Relaxed surfaces of Hf5Ge4 (Pnma)

Miller indices refer to the conventional cell with roughly a = 7.0 Å, b = 13.4 Å, c = 7.1 Å. A slab's termination, or an adsorbate's site, needn't be the most stable one. Unless it was free, the lattice is the bulk crystal's, which may come from another functional.

A (010) slab (16 Ge and 20 Hf atoms), relaxed in r2SCAN:
36
Lattice="7.0262 0 0 0 7.1046 0 0 0 27.3174" pbc="T T F"
Ge 4.872 3.585 7.491
Ge 1.359 7.072 7.491
Hf 3.599 1.307 8.423
Hf 0.086 2.246 8.423
Hf 2.572 4.754 8.416
Hf 6.085 5.903 8.416
Ge 0.408 4.431 10.22
Ge 3.921 6.226 10.22
Hf 1.299 0.016 10.344
Ge 5.747 0.974 10.338
Ge 2.234 2.578 10.338
Hf 4.812 3.537 10.344
Hf 2.505 4.781 11.997
Hf 6.018 5.875 11.997
Hf 3.627 1.243 12.358
Hf 0.114 2.31 12.358
Ge 4.891 3.773 13.119
Ge 1.378 6.884 13.119
Ge 5.648 0.22 14.198
Ge 2.135 3.332 14.198
Hf 6.912 4.795 14.96
Hf 3.399 5.862 14.96
Hf 1.008 1.229 15.32
Hf 4.521 2.323 15.32
Hf 2.214 3.568 16.974
Ge 4.792 4.526 16.98
Ge 1.279 6.131 16.98
Hf 5.727 7.089 16.974
Ge 3.105 0.878 17.097
Ge 6.618 2.674 17.097
Hf 0.941 1.202 18.902
Hf 4.455 2.351 18.902
Hf 6.94 4.859 18.895
Hf 3.427 5.798 18.895
Ge 5.667 0.032 19.826
Ge 2.154 3.52 19.826

A (101) slab (48 Ge and 60 Hf atoms), relaxed in r2SCAN:
108
Lattice="9.9922 0 0 0 13.4133 0 0 0 30.5566" pbc="T T F"
Ge 1.686 3.353 7.647
Ge 5.16 3.353 8.598
Ge 7.764 3.353 8.568
Hf 9.853 1.717 8.829
Hf 9.853 4.99 8.829
Ge 5.626 7.424 8.84
Ge 5.626 12.696 8.84
Hf 3.283 1.421 8.95
Hf 3.283 5.285 8.95
Ge 1.184 7.354 8.957
Ge 1.184 12.766 8.957
Hf 8.303 7.732 9.094
Hf 8.303 12.388 9.094
Hf 0.901 10.06 9.31
Hf 5.93 10.06 9.309
Hf 3.393 8.371 10.113
Hf 3.393 11.749 10.113
Hf 6.506 1.537 10.172
Ge 1.615 3.353 10.195
Hf 6.506 5.17 10.172
Ge 8.391 10.06 10.383
Ge 8.829 0.623 11.188
Hf 4.097 3.353 11.246
Ge 8.829 6.084 11.188
Hf 9.082 3.353 11.272
Ge 4.165 0.524 11.459
Ge 4.165 6.183 11.459
Hf 6.704 8.016 11.828
Hf 0.143 8.329 11.763
Ge 4.84 10.06 11.817
Hf 0.143 11.791 11.763
Hf 6.704 12.104 11.828
Ge 2.193 10.06 11.861
Hf 1.55 1.329 12.062
Hf 1.55 5.378 12.062
Ge 6.643 3.353 12.4
Ge 8.412 10.06 13.034
Hf 3.499 8.013 13.56
Hf 3.499 12.107 13.56
Hf 4.928 1.656 13.726
Ge 0.189 3.353 13.721
Ge 2.827 3.353 13.674
Hf 4.928 5.051 13.726
Hf 8.301 1.314 13.778
Hf 8.301 5.393 13.778
Ge 0.871 7.26 14.091
Ge 0.871 12.86 14.091
Hf 0.997 10.06 14.328
Hf 5.949 10.06 14.319
Ge 6.202 7.257 14.453
Ge 6.202 12.863 14.453
Ge 6.654 3.353 15.119
Hf 8.506 8.357 15.132
Hf 8.506 11.763 15.132
Hf 1.597 1.65 15.424
Hf 1.597 5.056 15.424
Ge 3.449 10.06 15.437
Ge 3.901 0.551 16.104
Ge 3.901 6.156 16.104
Hf 4.154 3.353 16.238
Hf 9.106 3.353 16.229
Ge 9.232 0.553 16.466
Ge 9.232 6.153 16.466
Hf 1.802 8.02 16.778
Hf 5.175 8.362 16.831
Ge 9.914 10.06 16.835
Hf 5.175 11.758 16.831
Hf 1.802 12.1 16.778
Ge 7.277 10.06 16.882
Hf 6.604 1.306 16.996
Hf 6.604 5.4 16.996
Ge 1.691 3.353 17.523
Ge 3.46 10.06 18.157
Hf 8.553 8.036 18.494
Hf 8.553 12.084 18.494
Hf 3.399 1.31 18.729
Ge 5.263 3.353 18.739
Ge 7.91 3.353 18.695
Hf 3.399 5.397 18.729
Hf 9.961 1.622 18.793
Hf 9.961 5.084 18.793
Ge 5.938 7.23 19.098
Ge 5.938 12.889 19.098
Hf 1.021 10.06 19.285
Hf 6.006 10.06 19.311
Ge 1.274 7.33 19.369
Ge 1.274 12.79 19.369
Ge 1.712 3.353 20.174
Hf 6.71 1.664 20.443
Hf 6.71 5.043 20.443
Hf 3.597 8.243 20.385
Ge 8.488 10.06 20.361
Hf 3.597 11.877 20.385
Hf 4.173 3.353 21.248
Hf 9.202 3.353 21.246
Hf 1.8 1.026 21.463
Hf 1.8 5.681 21.463
Ge 8.919 0.647 21.6
Ge 8.919 6.059 21.6
Hf 6.82 8.128 21.606
Hf 6.82 11.992 21.606
Ge 4.477 0.717 21.717
Ge 4.477 5.99 21.717
Hf 0.25 8.423 21.728
Hf 0.25 11.697 21.728
Ge 2.339 10.06 21.988
Ge 4.943 10.06 21.959
Ge 8.417 10.06 22.91

A (121) slab (48 Ge and 60 Hf atoms), relaxed in r2SCAN:
108
Lattice="9.9922 0 0 -0.1109 16.7257 0 0 0 26.5627" pbc="T T F"
Ge 8.182 1.566 7.302
Ge 3.657 13.197 7.743
Hf 9.748 3.608 7.769
Ge 7.606 9.615 7.865
Ge 9.033 13.322 7.902
Ge 5.115 9.641 7.993
Hf 6.416 12.192 8.075
Ge 8.794 5.957 8.18
Hf 8.054 15.71 8.198
Hf 6.554 3.964 8.258
Ge 4.07 5.553 8.404
Hf 6.381 7.104 8.397
Hf 0.774 0.853 8.463
Hf 5.79 0.995 8.553
Hf 9.636 10.976 8.908
Ge 1.488 8.924 9.016
Ge 3.256 0.198 9.237
Hf 1.511 14.332 9.229
Hf 3.267 11.142 9.392
Hf 4.966 14.736 9.391
Hf 3.435 2.967 9.462
Hf 1.456 6.013 9.53
Hf 3.913 8.089 9.863
Hf 9.018 8.124 9.861
Ge 0.801 3.22 10.049
Hf 8.396 1.751 10.132
Hf 6.453 9.949 10.424
Ge 9.677 16.054 10.488
Ge 6.055 2.902 10.592
Ge 6.968 16.094 10.602
Ge 5.64 12.487 10.731
Hf 8.253 13.39 10.713
Hf 8.214 4.894 10.818
Ge 0.996 12.208 10.911
Hf 4.85 5.26 11.031
Ge 6.629 7.345 11.031
Ge 3.144 15.291 11.424
Hf 4.925 0.661 11.589
Ge 8.758 10.429 11.554
Hf 1.632 1.024 11.761
Ge 0.079 6.669 11.949
Ge 2.755 6.696 11.95
Hf 1.448 9.289 11.904
Ge 4.079 10.161 11.902
Hf 3.282 12.699 12.202
Ge 3.807 2.98 12.312
Hf 1.51 4.264 12.419
Ge 9.144 2.724 12.512
Hf 0.739 14.56 12.49
Hf 5.756 14.565 12.544
Ge 6.599 5.763 13.145
Hf 4.864 7.962 13.057
Hf 8.321 16.702 13.119
Hf 8.251 8.293 13.286
Hf 6.571 11.417 13.277
Hf 6.501 3.008 13.444
Ge 8.223 13.947 13.417
Hf -0.034 11.748 13.506
Hf 9.066 5.145 14.019
Ge 5.789 0.261 14.051
Hf 4.091 5.15 14.073
Hf 3.32 15.446 14.143
Ge 1.133 0.004 14.251
Hf 1.548 7.011 14.361
Ge 2.075 13.014 14.613
Ge 4.75 13.041 14.613
Ge 0.751 9.549 14.661
Hf 3.381 10.421 14.659
Hf 3.309 1.96 14.801
Hf 0.016 2.323 14.974
Ge 6.063 9.281 15.009
Ge 1.686 4.419 15.139
Ge 8.193 12.365 15.531
Hf -0.021 14.45 15.531
Ge 3.833 7.503 15.652
Hf 6.608 14.816 15.744
Hf 6.569 6.32 15.85
Ge 9.182 7.223 15.831
Ge 8.878 0.082 15.971
Ge 7.854 3.616 15.96
Ge 5.145 3.656 16.074
Hf 8.369 9.761 16.139
Hf 6.537 1.233 16.43
Ge 4.028 16.49 16.514
Hf 0.917 11.621 16.7
Hf 5.804 11.586 16.702
Hf 3.374 13.697 17.033
Hf 1.506 0.018 17.101
Hf 9.856 4.974 17.172
Hf 1.563 8.568 17.171
Ge 1.684 2.787 17.325
Hf 3.319 5.378 17.334
Ge 3.342 10.786 17.546
Hf 5.186 8.734 17.654
Hf 9.143 1.989 18.01
Hf 4.166 2.131 18.1
Hf 8.441 12.606 18.166
Ge 0.76 14.157 18.159
Hf 8.268 15.746 18.305
Hf 6.768 4 18.364
Ge 6.028 13.753 18.383
Hf 8.406 7.518 18.488
Ge 9.707 10.069 18.569
Ge 5.789 6.388 18.66
Ge 7.216 10.096 18.697
Ge 1.173 6.513 18.819
Hf 5.074 16.102 18.794
Ge 6.75 1.419 19.261

A (021) slab (48 Ge and 60 Hf atoms), relaxed in r2SCAN:
108
Lattice="7.0262 0 0 0 19.5402 0 0 0 28.6151" pbc="T T F"
Ge 2.289 3.445 7.443
Ge 6.77 13.656 7.469
Ge 1.434 18.897 7.518
Hf 2.594 6.322 7.828
Hf 0.671 11.22 7.899
Hf 0.028 16.493 7.883
Ge 5.328 9.699 7.979
Hf 4.764 4.242 8.132
Hf 2.242 14.151 8.236
Hf 3.325 1.14 8.418
Ge 0.371 4.818 8.536
Ge 1.377 8.655 8.462
Ge 5.654 18.883 8.534
Hf 6.037 7.208 8.562
Hf 4.709 12.146 8.587
Hf 3.383 17.253 8.596
Ge 4.801 14.892 8.74
Hf 0.142 1.973 8.954
Ge 2.202 11.977 9.968
Ge 3.945 6.276 10.074
Hf 3.607 9.253 10.056
Ge 1.306 15.854 10.087
Hf 2.445 4.025 10.236
Hf 0.999 18.711 10.226
Ge 4.873 2.58 10.377
Hf 1.299 6.913 10.623
Hf 6.944 13.529 10.581
Hf 0.098 10.057 10.722
Hf 5.752 16.658 10.656
Ge 2.109 1.458 10.947
Hf 4.552 -0.001 11.001
Hf 6.074 4.869 10.99
Ge 4.878 11.627 11.2
Ge 5.793 7.668 11.33
Hf 3.441 14.328 11.253
Ge 3.123 17.269 11.317
Hf 6.906 2.058 12.427
Ge 2.243 8.725 12.392
Ge 1.413 4.829 12.503
Ge 6.642 18.687 12.539
Hf 2.466 11.512 12.634
Ge 5.631 14.913 12.847
Hf 0.993 16.388 12.795
Hf 3.661 6.407 12.975
Hf 4.796 9.479 13.063
Hf 2.23 19.257 13.135
Hf 3.4 2.827 13.152
Ge 1.41 13.817 13.314
Hf 6.032 12.367 13.468
Ge 5.672 4.409 13.59
Hf 4.572 17.225 13.55
Hf 0.111 7.139 13.714
Ge 0.378 10.062 13.665
Ge 4.763 0.472 13.79
Ge 1.25 1.549 14.825
Hf 3.624 14.422 14.902
Ge 3.891 11.499 14.95
Ge 2.159 17.152 15.025
Hf 1.059 4.336 15.065
Hf 2.518 9.194 15.147
Ge 4.924 7.743 15.301
Hf 5.744 2.304 15.48
Hf 6.913 18.734 15.463
Hf 1.283 12.082 15.552
Hf 0.148 15.154 15.64
Hf 4.506 5.173 15.82
Ge 2.118 6.648 15.768
Hf 5.979 10.049 15.981
Ge 3.129 2.874 16.077
Ge 4.926 16.732 16.112
Ge 5.756 12.836 16.223
Hf 3.393 19.503 16.188
Ge 6.636 4.292 17.298
Ge 2.28 13.892 17.285
Hf 6.954 7.233 17.362
Ge 1.364 9.934 17.415
Hf 1.039 2.022 17.615
Hf 2.561 16.692 17.625
Ge 5.622 0.563 17.668
Hf 3.611 11.504 17.893
Hf 2.239 4.903 17.959
Hf 3.431 8.032 18.034
Hf 4.812 14.648 17.992
Ge 1.36 18.981 18.238
Hf 4.512 2.85 18.389
Hf 5.958 17.536 18.379
Ge 4.82 5.706 18.528
Ge 0.432 15.285 18.541
Ge 5.715 9.584 18.647
Hf 0.094 12.308 18.559
Hf 3.655 0.047 19.661
Ge 1.288 6.669 19.875
Hf 6.896 4.308 20.019
Hf 1.196 9.415 20.028
Ge 2.141 2.678 20.081
Hf 2.524 14.353 20.053
Ge 3.884 16.743 20.08
Hf 6.838 0.881 20.197
Ge 4.891 12.906 20.153
Hf 5.755 7.41 20.379
Hf 1.25 17.319 20.483
Ge 1.815 11.862 20.636
Hf 3.541 5.067 20.732
Hf 4.184 10.341 20.716
Hf 6.107 15.239 20.787
Ge 4.948 2.664 21.097
Ge 3.256 7.905 21.146
Ge 5.802 18.116 21.172
